Relaxed structures from a DFT study of interstitial F in amorphous InGaZnO4 (cooled at 270 K/ps)

They can include metastable forms and reference structures, such as a clean host or a free molecule. Learned potentials proposed many of the starting structures, and made any amorphous part.

A periodic cell (FGa24In24O96Zn24, charge -1), relaxed in r2SCAN:
169
Lattice="12.8965 0 0 0 12.8965 0 0 0 12.8965" pbc="T T T"
Zn 10.441 7.741 0.018
In 6.277 8.172 0.043
In 8.693 0.391 0.09
O 0.587 4.664 0.126
O 12.264 7.106 0.06
O 0.636 0.581 0.193
In 12.876 2.558 0.217
In 0.439 8.882 0.164
O 6.211 2.411 0.347
Zn 5.465 4.371 0.381
Ga 3.107 7.416 0.532
In 3.444 11.011 0.522
O 6.853 5.811 0.65
O 10.527 9.551 0.758
Zn 8.632 9.976 0.794
O 5.253 10.091 0.853
Ga 0.234 11.898 0.898
O 9.878 6.011 1.137
In 11.889 5.39 1.26
O 4.721 7.527 1.307
O 8.927 1.994 1.401
Zn 3.354 1.886 1.46
O 4.093 3.979 1.637
In 2.14 4.718 1.619
O 7.508 8.665 1.627
O 1.779 11.237 1.648
In 6.306 11.734 1.629
O 8.532 11.75 1.633
O 4.368 12.877 1.553
O 11.562 3.367 1.658
O 1.8 6.809 1.748
O 1.494 2.647 1.802
In 7.035 2.305 2.215
O 11.921 11.696 2.216
O 12.85 9.068 2.388
Ga 10.259 2.534 2.549
Zn 6.689 5.869 2.535
Zn 4.854 9.017 2.633
Ga 11.136 9.951 2.57
O 6.838 0.415 3.01
Zn 10.054 6.792 3.023
Zn 0.592 7.384 3.21
Zn 1.395 10.233 3.222
O 11.932 6.097 3.26
O 10.556 0.92 3.437
O 6.716 3.893 3.426
Zn 7.944 8.462 3.45
O 10.008 8.68 3.45
O 3.076 9.244 3.408
O 5.366 11.06 3.516
O 3.53 1.984 3.562
O 5.132 5.986 3.637
O 8.242 6.434 3.602
In 8.77 12.426 3.702
In 4.675 0.164 3.824
In 4.511 3.988 3.777
O 2.184 4.516 3.765
In 1.351 2.322 3.887
O 9.726 3.519 4.031
Ga 11.878 12.562 3.995
O 0.785 0.178 4.098
O 10.617 11.145 4.152
O 8.021 10.471 4.318
O 6.042 8.546 4.361
O 12.389 2.956 4.73
Zn 11.668 4.791 4.727
In 8.245 4.801 4.945
Ga 6.296 10.326 4.932
Ga 5.587 6.891 5.149
O 1.302 7.691 5.06
Ga 2.991 8.704 5.107
O 5.563 1.594 5.176
O 0.858 10.487 5.175
O 8.584 0.86 5.367
O 3.379 12.471 5.431
In 10.396 1.956 5.467
In 2.32 5.57 5.536
In 9.679 9.791 5.488
Ga 1.552 12.226 5.58
O 3.842 7.142 5.709
O 11.613 0.229 5.888
Zn 3.82 2.123 5.856
O 4.007 4.186 5.894
O 10.207 5.546 5.876
O 1.753 2.263 6.041
O 11.457 8.644 5.986
Ga 7.114 1.691 6.135
O 6.897 6.099 6.13
Ga 0.358 8.963 6.165
O 0.292 5.034 6.293
O 7.774 3.411 6.495
O 8.894 8.104 6.549
O 6.08 11.043 6.542
Ga 0.106 3.143 6.596
Ga 10.492 7.199 6.64
O 3.268 9.568 6.68
Zn 4.17 11.306 6.863
O 9.259 11.126 7.031
O 11.131 3.082 7.056
O 1.379 12.528 7.396
In 10.99 12.05 7.515
O 2.582 5.704 7.645
Zn 3.804 7.811 7.63
O 6.832 0.859 7.744
Zn 6.852 4.671 7.67
Ga 7.593 7.355 7.666
Zn 7.484 11.776 7.658
O 4.068 2.281 7.811
O 5.801 7.947 7.803
O 0.701 8.256 7.849
Zn 2.109 1.39 7.873
Ga 3.848 4.239 7.876
In 10.153 4.647 8.1
In 0.559 6.179 8.071
O 8.398 5.724 8.326
O 11.285 6.703 8.267
O 0.61 2.708 8.437
O 12.286 10.624 8.384
O 4.384 12.332 8.545
O 5.296 5.044 8.621
Ga 5.271 1.074 8.692
Ga 0.92 11.544 8.908
O 10.524 0.496 9.024
O 7.731 8.492 9.236
In 12.067 8.683 9.324
O 3.747 7.782 9.558
Ga 5.784 8.495 9.601
O 2.282 10.517 9.599
O 7.824 11.839 9.561
F 2.856 1.253 9.717
O 10.655 3.48 9.737
O 3.087 4.1 9.741
In 12.035 1.712 9.9
Ga 1.306 3.754 9.871
O 0.42 5.335 9.943
Ga 3.921 11.289 9.969
Ga 9.121 0.047 10.118
O 0.426 12.877 10.063
O 5.332 10.168 10.293
O 5.562 1.639 10.423
In 4.395 5.911 10.476
Zn 2.348 8.725 10.457
O 10.51 9.209 10.593
Ga 8.76 8.573 10.688
O 0.552 8.168 10.831
Zn 4.067 2.889 10.907
O 8.514 1.574 11.079
O 0.812 2.529 11.119
O 5.865 7.365 11.098
Zn 6.874 11.133 11.072
Ga 9.784 2.991 11.268
Zn 6.886 2.887 11.355
O 5.372 4.295 11.394
In 1.906 0.613 11.461
Zn 0.823 6.213 11.639
O 3.545 12.082 11.618
O 9.059 7.094 11.748
O 9.773 12.124 11.681
O 11.157 2 11.939
O 8.49 4.102 11.858
O 7.779 9.596 11.93
Zn 10.935 10.663 11.884
O 2.848 6.224 12.034
Zn 5.141 0.798 12.369
O 3.41 1.827 12.402
O 12.781 10.743 12.386
O 6.709 12.488 12.533
O 2.533 9.06 12.681
Ga 8.503 5.665 12.766

A periodic cell (FGa24In24O96Zn24, charge -1), relaxed in HSE06:
169
Lattice="12.8965 0 0 0 12.8965 0 0 0 12.8965" pbc="T T T"
Zn 10.458 7.73 0.016
In 6.269 8.182 0.045
In 8.67 0.38 0.099
O 12.285 7.1 0.06
In 0.434 8.885 0.142
O 0.631 0.583 0.183
In 12.879 2.555 0.218
O 0.591 4.653 0.151
O 6.213 2.425 0.353
Zn 5.457 4.376 0.384
Ga 3.097 7.409 0.522
In 3.443 11.013 0.519
O 6.864 5.795 0.655
O 10.514 9.544 0.763
Zn 8.618 9.966 0.812
O 5.244 10.109 0.869
Ga 0.243 11.904 0.907
O 9.89 6.012 1.126
In 11.883 5.377 1.25
O 4.713 7.538 1.281
O 8.922 1.973 1.405
Zn 3.346 1.883 1.468
O 11.543 3.358 1.634
O 4.073 3.982 1.639
O 7.488 8.653 1.631
O 1.796 11.262 1.649
O 8.504 11.745 1.639
In 6.287 11.754 1.641
O 4.366 12.89 1.574
In 2.123 4.699 1.652
O 1.821 6.779 1.749
O 1.483 2.636 1.829
In 7.04 2.307 2.211
O 11.944 11.685 2.234
O 12.858 9.062 2.369
Ga 10.257 2.523 2.545
Zn 6.706 5.859 2.541
Zn 4.857 9.007 2.63
Ga 11.145 9.945 2.566
O 6.845 0.429 3.004
Zn 10.063 6.789 3.022
O 11.938 6.081 3.239
Zn 0.597 7.372 3.189
Zn 1.407 10.221 3.203
O 10.553 0.911 3.433
O 6.698 3.881 3.416
O 10.013 8.679 3.445
O 3.085 9.239 3.413
Zn 7.95 8.458 3.451
O 5.381 11.083 3.529
O 3.534 1.996 3.589
O 5.139 5.99 3.632
O 8.254 6.42 3.605
In 8.764 12.425 3.701
In 4.671 0.169 3.834
In 4.504 4.006 3.767
O 2.187 4.517 3.783
In 1.354 2.31 3.909
O 9.71 3.498 4.025
Ga 11.868 12.559 4.005
O 0.771 0.179 4.129
O 10.61 11.142 4.143
O 8.03 10.472 4.328
O 6.043 8.55 4.361
O 12.391 2.952 4.727
Zn 11.679 4.794 4.734
In 8.25 4.797 4.946
Ga 6.304 10.327 4.929
O 1.304 7.683 5.05
Ga 5.584 6.893 5.143
Ga 2.985 8.693 5.106
O 5.563 1.549 5.196
O 0.868 10.467 5.171
O 8.587 0.861 5.36
O 3.373 12.454 5.42
In 10.394 1.954 5.457
In 2.329 5.556 5.549
In 9.685 9.801 5.49
Ga 1.555 12.201 5.582
O 3.842 7.138 5.718
O 11.581 0.223 5.895
Zn 3.834 2.146 5.852
O 4.027 4.191 5.886
O 10.2 5.558 5.852
O 11.449 8.642 5.977
Ga 7.117 1.684 6.133
O 1.748 2.287 6.052
O 6.902 6.115 6.119
Ga 0.348 8.942 6.143
O 0.284 5.039 6.29
O 7.744 3.415 6.47
O 6.094 11.027 6.545
Ga 0.096 3.153 6.595
Ga 10.485 7.198 6.632
O 8.901 8.12 6.554
O 3.283 9.574 6.661
Zn 4.19 11.319 6.856
O 11.114 3.106 7.028
O 9.279 11.126 7.033
O 1.374 12.521 7.392
In 10.989 12.057 7.531
O 2.55 5.651 7.638
Zn 3.845 7.872 7.622
O 6.833 0.864 7.748
Zn 6.843 4.692 7.651
Ga 7.607 7.364 7.666
Zn 7.495 11.776 7.665
O 4.064 2.282 7.811
O 5.825 7.957 7.819
O 0.671 8.245 7.834
Zn 2.092 1.393 7.866
Ga 3.842 4.232 7.882
In 10.159 4.655 8.101
In 0.55 6.175 8.065
O 8.407 5.724 8.3
O 11.281 6.691 8.251
O 0.588 2.709 8.439
O 12.281 10.639 8.408
O 5.286 5.04 8.621
O 4.399 12.33 8.555
Ga 5.271 1.079 8.691
Ga 0.923 11.551 8.912
O 10.541 0.487 9.048
O 7.742 8.478 9.252
In 12.069 8.696 9.319
O 3.751 7.777 9.544
Ga 5.801 8.498 9.613
O 2.287 10.519 9.591
O 7.845 11.844 9.571
F 2.85 1.243 9.71
O 10.64 3.471 9.717
O 3.08 4.096 9.743
In 12.043 1.713 9.913
Ga 1.302 3.754 9.863
O 0.422 5.335 9.932
Ga 3.921 11.29 9.973
Ga 9.133 0.052 10.138
O 0.44 12.887 10.065
O 5.333 10.171 10.291
O 5.564 1.655 10.418
Zn 2.346 8.718 10.442
In 4.395 5.918 10.465
O 10.515 9.204 10.589
Ga 8.768 8.571 10.7
O 0.543 8.184 10.818
Zn 4.066 2.897 10.91
O 8.521 1.572 11.094
O 0.82 2.536 11.121
O 5.851 7.376 11.11
Zn 6.882 11.131 11.072
Ga 9.785 2.99 11.254
Zn 6.886 2.906 11.36
O 5.357 4.312 11.398
In 1.909 0.623 11.463
Zn 0.823 6.207 11.634
O 3.522 12.07 11.621
O 9.772 12.135 11.706
O 8.504 4.109 11.849
O 9.067 7.092 11.751
O 11.176 2.027 11.918
O 7.779 9.589 11.935
Zn 10.924 10.66 11.893
O 2.84 6.26 11.995
Zn 5.15 0.82 12.368
O 3.411 1.82 12.402
O 12.767 10.743 12.411
O 6.7 12.489 12.543
O 2.516 9.061 12.701
Ga 8.506 5.666 12.764
